Relaxed crystal structures

BaNbO2N (P4mm), relaxed in r2SCAN+rVV10:
{"group": "P4mm", "cell": {"a": 4.053, "c": 4.381}, "sites": [["Ba", "1a", 0, 0, 0], ["Nb", "1b", 0.5, 0.5, 0.5162], ["N", "1b", 0.5, 0.5, 0.9281], ["O", "2c", 0.5, 0, 0.4489]]}

BaPt(CN)4 (C2/m), relaxed in r2SCAN+rVV10:
{"group": "C2/m", "cell": {"a": 11.673, "b": 11.741, "c": 4.437, "beta": 129.49}, "sites": [["Pt", "2a", 0, 0, 0], ["Ba", "2b", 0, 0.5, 0], ["C", "4g", 0, 0.1685, 0], ["N", "4g", 0, 0.2673, 0], ["C", "4i", 0.1872, 0, 0.0856], ["N", "4i", 0.3028, 0, 0.1609]]}

BaMg(CO3)2 (R-3c), relaxed in r2SCAN+rVV10:
{"group": "R-3c", "cell": {"a": 5.015, "c": 33.04}, "sites": [["Ba", "6a", 0, 0, 0.25], ["Mg", "6b", 0, 0, 0], ["C", "12c", 0, 0, 0.1303], ["O", "36f", 0.1818, -0.1107, 0.1292]]}

BaAl2TiO6 (C2/m), relaxed in r2SCAN+rVV10:
{"group": "C2/m", "cell": {"a": 4.974, "b": 8.576, "c": 6.436, "beta": 103.96}, "sites": [["Ba", "2c", 0, 0, 0.5], ["Ti", "2b", 0, 0.5, 0], ["Al", "4g", 0, 0.1685, 0], ["O", "4i", 0.2083, 0, 0.1582], ["O", "8j", 0.2215, 0.3306, 0.1601]]}

BaVO2N (P4mm), relaxed in r2SCAN+rVV10:
{"group": "P4mm", "cell": {"a": 3.836, "c": 4.503}, "sites": [["Ba", "1a", 0, 0, 0], ["V", "1b", 0.5, 0.5, 0.518], ["N", "1b", 0.5, 0.5, 0.8777], ["O", "2c", 0.5, 0, 0.4346]]}

BaVO2N (Cm), relaxed in r2SCAN+rVV10:
{"group": "Cm", "cell": {"a": 5.446, "b": 5.445, "c": 4.484, "beta": 88.89}, "sites": [["Ba", "2a", 0.019, 0, 0], ["V", "2a", 0.5291, 0, 0.5205], ["N", "2a", 0.5174, 0, 0.8825], ["O", "4b", 0.2558, 0.2495, 0.4377]]}

BaAlO2I (C2221), relaxed in r2SCAN+rVV10:
{"group": "C222_1", "cell": {"a": 4.225, "b": 24.406, "c": 4.214}, "sites": [["Ba", "4b", 0, 0.1167, 0.25], ["Al", "4a", 0.7397, 0, 0], ["O", "4b", 0, 0.9607, 0.25], ["O", "4b", 0, 0.5417, 0.25], ["I", "4b", 0, 0.3109, 0.25]]}

BaPN2I (C2221), relaxed in r2SCAN+rVV10:
{"group": "C222_1", "cell": {"a": 3.972, "b": 26.039, "c": 3.964}, "sites": [["Ba", "4b", 0, 0.1135, 0.25], ["P", "4a", 0.7455, 0, 0], ["N", "4b", 0, 0.9648, 0.25], ["N", "4b", 0, 0.5359, 0.25], ["I", "4b", 0, 0.311, 0.25]]}

BaVN2I (C2221), relaxed in r2SCAN+rVV10:
{"group": "C222_1", "cell": {"a": 4.292, "b": 24.34, "c": 4.292}, "sites": [["Ba", "4b", 0, 0.1229, 0.25], ["V", "4a", 0.7422, 0, 0], ["N", "4b", 0, 0.9599, 0.25], ["N", "4b", 0, 0.5425, 0.25], ["I", "4b", 0, 0.3084, 0.25]]}

BaVN2Br (C2221), relaxed in r2SCAN+rVV10:
{"group": "C222_1", "cell": {"a": 4.272, "b": 21.607, "c": 4.273}, "sites": [["Ba", "4b", 0, 0.1389, 0.25], ["V", "4a", 0.7424, 0, 0], ["N", "4b", 0, 0.9545, 0.25], ["N", "4b", 0, 0.5481, 0.25], ["Br", "4b", 0, 0.3027, 0.25]]}
